Relaxed structures from a DFT study of CH2CHCC adsorbed on Mo/N-terminated β-Mo2N(001)

They can include metastable forms and reference structures, such as a clean host or a free molecule. Learned potentials proposed many of the starting structures, and made any amorphous part.

A slab (C4H3Mo72N36), relaxed in rev-vdW-DF2 with the first 72 atoms held:
115
Lattice="12.0037 0 0 -3.0009 9.0027 0 0 0 25" pbc="T T F"
Mo 1.511 1.5 6
Mo 7.512 1.5 6
Mo -1.49 4.501 6
Mo 4.511 4.501 6
Mo 1.51 7.502 6
Mo 7.512 7.502 6
N 0.01 0 6.094
N 6.012 0 6.094
N 3.011 3.001 6.094
N 9.013 3.001 6.094
N 0.01 6.002 6.094
N 6.012 6.002 6.094
Mo 4.511 1.5 6.188
Mo 10.513 1.5 6.188
Mo 1.511 4.501 6.188
Mo 7.512 4.501 6.188
Mo -1.49 7.502 6.188
Mo 4.511 7.502 6.188
Mo 3.011 0 7.997
Mo 9.013 0 7.997
Mo 0.01 3.001 7.997
Mo 6.012 3.001 7.997
Mo 3.011 6.002 7.997
Mo 9.013 6.002 7.997
N 1.511 1.5 8.091
N 7.512 1.5 8.091
N -1.49 4.501 8.091
N 4.511 4.501 8.091
N 1.51 7.502 8.091
N 7.512 7.502 8.091
Mo 0.01 0 8.185
Mo 6.012 0 8.185
Mo 3.011 3.001 8.185
Mo 9.013 3.001 8.185
Mo 0.01 6.002 8.185
Mo 6.012 6.002 8.185
Mo 4.511 1.5 9.993
Mo 10.513 1.5 9.993
Mo 1.511 4.501 9.993
Mo 7.512 4.501 9.993
Mo -1.49 7.502 9.993
Mo 4.511 7.502 9.993
N 3.011 0 10.088
N 9.013 0 10.088
N 0.01 3.001 10.088
N 6.012 3.001 10.088
N 3.011 6.002 10.088
N 9.013 6.002 10.088
Mo 1.511 1.5 10.182
Mo 7.512 1.5 10.182
Mo -1.49 4.501 10.182
Mo 4.511 4.501 10.182
Mo 1.51 7.502 10.182
Mo 7.512 7.502 10.182
Mo 0.01 0 11.99
Mo 6.012 0 11.99
Mo 3.011 3.001 11.99
Mo 9.013 3.001 11.99
Mo 0.01 6.002 11.99
Mo 6.012 6.002 11.99
N 4.511 1.5 12.084
N 10.513 1.5 12.084
N 1.511 4.501 12.084
N 7.512 4.501 12.084
N -1.49 7.502 12.084
N 4.511 7.502 12.084
Mo 3.011 0 12.178
Mo 9.013 0 12.178
Mo 0.01 3.001 12.178
Mo 6.012 3.001 12.178
Mo 3.011 6.002 12.178
Mo 9.013 6.002 12.178
Mo 1.506 1.517 13.967
N 9.02 2.999 14.05
N 0.019 0.005 14.057
Mo 7.51 1.499 14.143
N 3.018 3.011 14.055
N 0.012 6.013 14.054
N 6.037 5.986 14.069
N 3.035 8.984 14.062
Mo 4.535 1.533 14.201
Mo 4.515 4.455 14.204
Mo 7.575 4.546 14.239
Mo 10.487 4.527 14.152
Mo -1.538 7.441 14.236
Mo 1.535 7.509 14.181
Mo 7.543 7.519 14.195
Mo 10.496 1.473 14.256
Mo 1.535 4.527 14.256
Mo 4.523 7.471 14.258
Mo -0.013 3.025 15.929
N 1.412 1.591 16.001
Mo 9.065 2.999 16.043
Mo 0.033 5.969 16.038
Mo 3.001 5.992 16.017
Mo 8.993 5.979 15.992
Mo 6.009 8.979 15.999
Mo 2.958 0.001 16.105
Mo 5.929 0.09 16.087
Mo 5.975 2.895 16.099
Mo 6.007 5.983 16.057
Mo -2.973 8.941 16.081
Mo 3.115 2.927 16.155
N 7.601 1.486 16.271
N -1.507 4.544 16.348
N 1.524 7.468 16.332
N 4.523 4.554 16.39
N 7.501 7.467 16.376
C 4.741 1.607 17.177
C 3.456 1.551 17.736
H 0.703 0.595 18.135
C -1.461 8.85 18.051
C 2.882 0.345 18.277
H -1.675 7.911 18.57
H 0.552 8.702 18.858

A slab (C4H3Mo72N36), relaxed in rev-vdW-DF2 with the first 72 atoms held:
115
Lattice="12.0037 0 0 -3.0009 9.0027 0 0 0 25" pbc="T T F"
Mo 1.511 1.5 6
Mo 7.512 1.5 6
Mo -1.49 4.501 6
Mo 4.511 4.501 6
Mo 1.51 7.502 6
Mo 7.512 7.502 6
N 0.01 0 6.094
N 6.012 0 6.094
N 3.011 3.001 6.094
N 9.013 3.001 6.094
N 0.01 6.002 6.094
N 6.012 6.002 6.094
Mo 4.511 1.5 6.189
Mo 10.513 1.5 6.189
Mo 1.511 4.501 6.189
Mo 7.512 4.501 6.189
Mo -1.49 7.502 6.189
Mo 4.511 7.502 6.189
Mo 3.011 0 7.997
Mo 9.013 0 7.997
Mo 0.01 3.001 7.997
Mo 6.012 3.001 7.997
Mo 3.011 6.002 7.997
Mo 9.013 6.002 7.997
N 1.511 1.5 8.091
N 7.512 1.5 8.091
N -1.49 4.501 8.091
N 4.511 4.501 8.091
N 1.51 7.502 8.091
N 7.512 7.502 8.091
Mo 0.01 0 8.185
Mo 6.012 0 8.185
Mo 3.011 3.001 8.185
Mo 9.013 3.001 8.185
Mo 0.01 6.002 8.185
Mo 6.012 6.002 8.185
Mo 4.511 1.5 9.993
Mo 10.513 1.5 9.993
Mo 1.511 4.501 9.993
Mo 7.512 4.501 9.993
Mo -1.49 7.502 9.993
Mo 4.511 7.502 9.993
N 3.011 0 10.088
N 9.013 0 10.088
N 0.01 3.001 10.088
N 6.012 3.001 10.088
N 3.011 6.002 10.088
N 9.013 6.002 10.088
Mo 1.511 1.5 10.182
Mo 7.512 1.5 10.182
Mo -1.49 4.501 10.182
Mo 4.511 4.501 10.182
Mo 1.51 7.502 10.182
Mo 7.512 7.502 10.182
Mo 0.01 0 11.99
Mo 6.012 0 11.99
Mo 3.011 3.001 11.99
Mo 9.013 3.001 11.99
Mo 0.01 6.002 11.99
Mo 6.012 6.002 11.99
N 4.511 1.5 12.084
N 10.513 1.5 12.084
N 1.511 4.501 12.084
N 7.512 4.501 12.084
N -1.49 7.502 12.084
N 4.511 7.502 12.084
Mo 3.011 0 12.178
Mo 9.013 0 12.178
Mo 0.01 3.001 12.178
Mo 6.012 3.001 12.178
Mo 3.011 6.002 12.178
Mo 9.013 6.002 12.178
N 0.025 0.005 14.042
N 2.985 3.019 14.045
Mo 7.52 7.522 13.982
N 5.995 0.013 14.054
N 9.015 2.983 14.058
Mo 4.494 4.522 14.082
N 0.006 6 14.057
N 6.034 6.002 14.111
Mo 1.486 1.51 14.169
Mo 4.513 1.532 14.24
Mo 7.458 1.527 14.154
Mo 10.568 1.541 14.242
Mo -1.487 4.486 14.166
Mo 1.458 4.466 14.24
Mo 1.518 7.507 14.153
Mo 4.544 7.467 14.211
Mo 7.486 4.473 14.276
Mo -1.472 7.503 14.255
Mo 9.015 5.996 15.941
Mo 0.084 0.028 16.042
Mo 3.015 0.015 15.975
Mo 0.009 3.012 15.984
Mo 2.998 2.966 16.038
Mo 6.026 3.003 15.995
Mo 9.033 2.969 16.046
Mo 3.045 6.087 16.048
N 7.611 7.507 16.045
Mo -0.014 5.983 16.05
Mo 3.092 8.878 16.063
Mo 5.99 8.905 16.052
N 4.442 4.45 16.181
N 7.497 1.536 16.318
N -1.492 4.475 16.349
Mo 5.971 5.982 16.305
N 1.429 7.513 16.286
N 1.512 1.523 16.365
C 4.398 7.509 17.057
C 5.589 7.69 17.764
C 6.351 6.668 18.41
C 5.836 5.345 18.52
H 4.768 5.184 18.695
H 7.384 6.89 18.697
H 6.494 4.576 18.934

A slab (C4H3Mo72N36), relaxed in rev-vdW-DF2 with the first 72 atoms held:
115
Lattice="12.0037 0 0 -3.0009 9.0027 0 0 0 25" pbc="T T F"
Mo 1.511 1.5 6
Mo 7.512 1.5 6
Mo -1.49 4.501 6
Mo 4.511 4.501 6
Mo 1.51 7.502 6
Mo 7.512 7.502 6
N 0.01 0 6.094
N 6.012 0 6.094
N 3.011 3.001 6.094
N 9.013 3.001 6.094
N 0.01 6.002 6.094
N 6.012 6.002 6.094
Mo 4.511 1.5 6.189
Mo 10.513 1.5 6.189
Mo 1.511 4.501 6.189
Mo 7.512 4.501 6.189
Mo -1.49 7.502 6.189
Mo 4.511 7.502 6.189
Mo 3.011 0 7.997
Mo 9.013 0 7.997
Mo 0.01 3.001 7.997
Mo 6.012 3.001 7.997
Mo 3.011 6.002 7.997
Mo 9.013 6.002 7.997
N 1.511 1.5 8.091
N 7.512 1.5 8.091
N -1.49 4.501 8.091
N 4.511 4.501 8.091
N 1.51 7.502 8.091
N 7.512 7.502 8.091
Mo 0.01 0 8.185
Mo 6.012 0 8.185
Mo 3.011 3.001 8.185
Mo 9.013 3.001 8.185
Mo 0.01 6.002 8.185
Mo 6.012 6.002 8.185
Mo 4.511 1.5 9.993
Mo 10.513 1.5 9.993
Mo 1.511 4.501 9.993
Mo 7.512 4.501 9.993
Mo -1.49 7.502 9.993
Mo 4.511 7.502 9.993
N 3.011 0 10.088
N 9.013 0 10.088
N 0.01 3.001 10.088
N 6.012 3.001 10.088
N 3.011 6.002 10.088
N 9.013 6.002 10.088
Mo 1.511 1.5 10.182
Mo 7.512 1.5 10.182
Mo -1.49 4.501 10.182
Mo 4.511 4.501 10.182
Mo 1.51 7.502 10.182
Mo 7.512 7.502 10.182
Mo 0.01 0 11.99
Mo 6.012 0 11.99
Mo 3.011 3.001 11.99
Mo 9.013 3.001 11.99
Mo 0.01 6.002 11.99
Mo 6.012 6.002 11.99
N 4.511 1.5 12.084
N 10.513 1.5 12.084
N 1.511 4.501 12.084
N 7.512 4.501 12.084
N -1.49 7.502 12.084
N 4.511 7.502 12.084
Mo 3.011 0 12.178
Mo 9.013 0 12.178
Mo 0.01 3.001 12.178
Mo 6.012 3.001 12.178
Mo 3.011 6.002 12.178
Mo 9.013 6.002 12.178
Mo 7.503 1.523 14.018
N 9.025 3.003 14.042
N 3.027 8.991 14.041
Mo 1.511 1.507 14.141
N 2.991 3.015 14.052
Mo 4.462 4.515 14.146
N -0.004 6.036 14.073
N 6.021 5.981 14.058
N -2.999 9 14.056
Mo 4.52 1.487 14.198
Mo 1.511 4.548 14.243
Mo 7.561 4.531 14.245
Mo 10.483 4.518 14.172
Mo -1.54 7.466 14.245
Mo 7.507 7.502 14.181
Mo 1.517 7.565 14.215
Mo 10.541 1.508 14.256
Mo 4.503 7.452 14.256
Mo 0.013 3.026 15.98
Mo 9.109 3.043 16.042
Mo 6.052 5.931 16.046
Mo 3.004 5.968 16.01
Mo 9.016 6.012 15.995
Mo 5.95 8.968 16.009
Mo 3.032 0.091 16.093
N 7.617 1.556 16.051
Mo 3.098 2.9 16.067
Mo 5.987 2.855 16.107
Mo 0.025 6.002 16.063
Mo 8.983 8.986 16.052
Mo 3.026 8.93 16.173
N 1.42 1.522 16.271
N 4.495 4.533 16.321
N -1.465 4.552 16.371
N 1.485 7.462 16.368
N 7.51 7.467 16.356
C 4.327 1.534 17.095
C 5.573 1.522 17.73
H 8.29 0.466 18.084
C 4.4 8.778 18.107
C 6.109 0.348 18.365
H 4.606 7.836 18.62
H 2.401 8.738 18.94

A slab (C4H3Mo72N36), relaxed in rev-vdW-DF2 with the first 72 atoms held:
115
Lattice="12.0037 0 0 -3.0009 9.0027 0 0 0 25" pbc="T T F"
Mo 1.511 1.5 6
Mo 7.512 1.5 6
Mo -1.49 4.501 6
Mo 4.511 4.501 6
Mo 1.51 7.502 6
Mo 7.512 7.502 6
N 0.01 0 6.094
N 6.012 0 6.094
N 3.011 3.001 6.094
N 9.013 3.001 6.094
N 0.01 6.002 6.094
N 6.012 6.002 6.094
Mo 4.511 1.5 6.189
Mo 10.513 1.5 6.189
Mo 1.511 4.501 6.189
Mo 7.512 4.501 6.189
Mo -1.49 7.502 6.189
Mo 4.511 7.502 6.189
Mo 3.011 0 7.997
Mo 9.013 0 7.997
Mo 0.01 3.001 7.997
Mo 6.012 3.001 7.997
Mo 3.011 6.002 7.997
Mo 9.013 6.002 7.997
N 1.511 1.5 8.091
N 7.512 1.5 8.091
N -1.49 4.501 8.091
N 4.511 4.501 8.091
N 1.51 7.502 8.091
N 7.512 7.502 8.091
Mo 0.01 0 8.185
Mo 6.012 0 8.185
Mo 3.011 3.001 8.185
Mo 9.013 3.001 8.185
Mo 0.01 6.002 8.185
Mo 6.012 6.002 8.185
Mo 4.511 1.5 9.993
Mo 10.513 1.5 9.993
Mo 1.511 4.501 9.993
Mo 7.512 4.501 9.993
Mo -1.49 7.502 9.993
Mo 4.511 7.502 9.993
N 3.011 0 10.088
N 9.013 0 10.088
N 0.01 3.001 10.088
N 6.012 3.001 10.088
N 3.011 6.002 10.088
N 9.013 6.002 10.088
Mo 1.511 1.5 10.182
Mo 7.512 1.5 10.182
Mo -1.49 4.501 10.182
Mo 4.511 4.501 10.182
Mo 1.51 7.502 10.182
Mo 7.512 7.502 10.182
Mo 0.01 0 11.99
Mo 6.012 0 11.99
Mo 3.011 3.001 11.99
Mo 9.013 3.001 11.99
Mo 0.01 6.002 11.99
Mo 6.012 6.002 11.99
N 4.511 1.5 12.084
N 10.513 1.5 12.084
N 1.511 4.501 12.084
N 7.512 4.501 12.084
N -1.49 7.502 12.084
N 4.511 7.502 12.084
Mo 3.011 0 12.178
Mo 9.013 0 12.178
Mo 0.01 3.001 12.178
Mo 6.012 3.001 12.178
Mo 3.011 6.002 12.178
Mo 9.013 6.002 12.178
Mo 7.497 1.487 13.93
N 6.005 0.005 14.038
N 8.996 3.016 14.04
N 3.012 3 14.063
N 0.032 5.985 14.073
N 6.001 6.019 14.059
Mo 7.561 7.482 14.148
N -2.977 8.987 14.07
Mo 1.499 1.496 14.176
Mo 10.503 1.521 14.195
Mo -1.483 4.468 14.177
Mo 4.491 4.525 14.154
Mo 1.54 7.498 14.176
Mo 4.493 1.486 14.268
Mo 1.559 4.531 14.26
Mo 7.517 4.534 14.274
Mo 4.445 7.449 14.255
Mo -1.499 7.473 14.259
N 7.443 1.455 15.956
Mo 3.012 5.977 16.005
Mo 8.992 6.027 16.004
Mo 2.922 8.926 16.041
Mo -0.006 8.979 15.989
Mo 9.028 0.138 16.072
Mo 11.884 0.135 16.096
Mo -0.027 2.894 16.087
Mo 3.056 3.007 16.056
Mo 6.138 2.985 16.072
Mo 9.162 3.01 16.087
Mo -0.008 5.995 16.061
Mo 5.982 6.034 16.05
N 1.583 1.488 16.312
N 7.513 7.468 16.326
N 4.52 4.521 16.351
N -1.471 4.559 16.362
N 1.481 7.446 16.378
C 10.533 1.517 17.145
C 9.268 1.496 17.749
C 6.913 2.571 18.211
C 8.416 2.566 18.201
H 6.484 1.594 18.501
H 8.901 3.331 18.827
H 6.521 3.348 18.884
